Relaxed structures: P6/mmm ThNi2(10-11) on P63/mmc MnAs(10-10)

4 cells of ThNi2(10-11) on 4 of MnAs(10-10), with [11-2-3] along [0001]; the film is strained by +3.2% and −1.7% in the plane and −0.5% along its normal. The learned potential PET-MAD placed the film on the substrate, for up to three pairs of terminations. DFT then relaxed up to 6 Å on each side of the interface, with the rest of the substrate held and the rest of the film rigid, and the same atoms of each slab alone.

The interface (32 As, 32 Mn, 40 Ni and 20 Th atoms), relaxed in r2SCAN+rVV10:
124
Lattice="0 5.6858 0 -14.944 0 0 0 0 38.4" pbc="T T F"
As -11.208 1.421 7.388
As -7.472 1.421 7.388
As -3.736 1.421 7.388
As 0 1.421 7.388
Mn -13.076 0 8.466
Mn -9.34 0 8.466
Mn -5.604 0 8.466
Mn -1.868 0 8.466
Mn -13.076 2.843 8.466
Mn -9.34 2.843 8.466
Mn -5.604 2.843 8.466
Mn -1.868 2.843 8.466
As -11.208 4.264 9.545
As -7.472 4.264 9.545
As -3.736 4.264 9.545
As 0 4.264 9.545
As -13.076 1.421 10.623
As -9.34 1.421 10.623
As -5.604 1.421 10.623
As -1.868 1.421 10.623
Mn -11.208 0 11.702
Mn -7.472 0 11.702
Mn -3.736 0 11.702
Mn 0 0 11.702
Mn -11.208 2.843 11.702
Mn -7.472 2.843 11.702
Mn -3.736 2.843 11.702
Mn 0 2.843 11.702
As -13.076 4.264 12.78
As -9.34 4.264 12.78
As -5.604 4.264 12.78
As -1.868 4.264 12.78
As -11.208 1.421 13.859
As -7.472 1.421 13.859
As -3.736 1.421 13.859
As 0 1.421 13.859
Mn -5.633 0.003 14.888
Mn -1.851 0.016 14.917
Mn -9.327 2.81 14.923
Mn -5.582 2.871 14.916
Mn -9.38 5.654 14.941
Mn -13.114 2.83 14.956
Mn -1.863 2.876 14.968
Mn -13.026 5.674 14.966
As -7.487 4.252 15.929
As -11.197 4.114 16.019
As -14.937 4.343 16.01
As -3.745 4.392 15.974
As -5.578 1.416 16.986
As -13.054 1.409 17.149
As -9.365 1.364 17.115
As -1.865 1.406 17.111
Mn -3.723 2.905 17.917
Mn -11.212 5.596 17.994
Mn -7.404 5.667 18.033
Mn -14.881 2.874 18.056
Mn -7.634 2.868 18.052
Mn -0.047 0.037 18.332
Mn -3.748 0.129 18.481
Mn -11.104 2.724 18.508
As -5.66 4.137 19.124
As -13.058 4.241 19.173
As -1.975 4.164 19.212
Ni -5.77 1.764 19.277
Ni -1.739 1.778 19.494
As -9.188 4.305 19.53
Ni -12.566 2.438 20.809
Ni -5.033 5.586 20.824
Ni -7.209 3.75 20.89
Ni -14.816 1.163 20.977
Ni -2.458 0.02 21.108
Th -7.632 1.011 21.171
Th -3.888 2.622 21.206
Ni -10.007 2.828 21.191
Th -11.403 5.602 21.21
Th -0.081 3.897 21.388
Ni -13.577 0.164 22.893
Ni -9.699 1.223 23.042
Ni -6.112 2.79 22.956
Ni -2.322 4.119 23.145
Th -1.214 1.07 23.504
Th -12.26 2.57 23.544
Th -8.628 3.886 23.533
Th -4.884 5.356 23.531
Ni -7.469 1.08 23.984
Ni -3.933 2.524 24.039
Ni -11.38 5.378 23.971
Ni -0.008 4.041 24.091
Ni -3.222 0.877 25.61
Ni -14.43 2.299 25.61
Ni -10.694 3.72 25.61
Ni -6.958 5.142 25.61
Th -9.609 0.836 26.045
Th -5.873 2.258 26.045
Th -2.137 3.679 26.045
Th -13.345 5.101 26.045
Ni -1.054 0.796 26.483
Ni -12.262 2.218 26.483
Ni -8.526 3.639 26.483
Ni -4.79 5.061 26.483
Ni -11.674 0.656 28.128
Ni -7.938 2.078 28.128
Ni -4.202 3.499 28.128
Ni -0.466 4.921 28.128
Th -3.138 0.654 28.51
Th -14.346 2.075 28.51
Th -10.61 3.497 28.51
Th -6.874 4.918 28.51
Ni -9.529 0.637 29.141
Ni -5.793 2.059 29.141
Ni -2.057 3.48 29.141
Ni -13.265 4.902 29.141
Ni -5.182 0.337 30.679
Ni -1.446 1.758 30.679
Ni -12.654 3.18 30.679
Ni -8.918 4.601 30.679
Th -11.525 0.235 31.056
Ni -14.108 1.382 31.128
Th -7.789 1.657 31.056
Ni -10.372 2.803 31.128
Th -4.053 3.078 31.056
Ni -6.636 4.224 31.128
Th -0.317 4.5 31.056
Ni -2.9 5.646 31.128

The strained slab of P6/mmm ThNi2(10-11) alone (40 Ni and 20 Th atoms), relaxed in r2SCAN+rVV10:
60
Lattice="0 5.6858 0 -14.944 0 0 0 0 24" pbc="T T F"
Th -7.988 2.158 6.717
Ni -12.514 2.71 7.07
Ni -1.767 0.482 7.228
Ni -4.046 5.211 7.228
Th -3.872 2.342 7.277
Th -0.08 3.843 7.273
Th -11.368 5.612 7.281
Ni -14.334 1.127 7.492
Ni -6.219 3.949 7.518
Ni -8.416 5.1 7.518
Ni -6.248 0.586 7.641
Ni -10.227 3.118 7.567
Ni -2.322 4.187 8.626
Ni -9.701 1.163 8.947
Ni -13.454 5.249 9.195
Ni -5.849 2.368 9.255
Th -1.096 0.986 9.678
Th -12.359 2.461 9.682
Ni -7.56 0.86 9.803
Th -8.551 3.833 9.787
Th -4.827 5.199 9.754
Ni -0.303 3.781 10.024
Ni -3.55 2.548 10.052
Ni -11.222 5.315 10.084
Ni -3.216 0.874 11.742
Ni -14.424 2.296 11.742
Ni -10.688 3.717 11.742
Ni -6.952 5.138 11.742
Th -9.603 0.833 12.177
Th -5.867 2.254 12.177
Th -2.131 3.676 12.177
Th -13.339 5.097 12.177
Ni -1.048 0.793 12.614
Ni -12.256 2.215 12.614
Ni -8.52 3.636 12.614
Ni -4.784 5.057 12.614
Ni -11.667 0.653 14.259
Ni -7.931 2.075 14.259
Ni -4.195 3.496 14.259
Ni -0.459 4.917 14.259
Th -3.132 0.651 14.641
Th -14.34 2.072 14.641
Th -10.604 3.494 14.641
Th -6.868 4.915 14.641
Ni -9.523 0.634 15.272
Ni -5.787 2.056 15.272
Ni -2.051 3.477 15.272
Ni -13.259 4.899 15.272
Ni -5.176 0.334 16.811
Ni -1.439 1.755 16.811
Ni -12.648 3.177 16.811
Ni -8.912 4.598 16.811
Th -11.518 0.232 17.187
Th -7.782 1.653 17.187
Th -4.046 3.075 17.187
Th -0.31 4.496 17.187
Ni -14.102 1.378 17.259
Ni -10.366 2.8 17.259
Ni -6.63 4.221 17.259
Ni -2.894 5.643 17.259
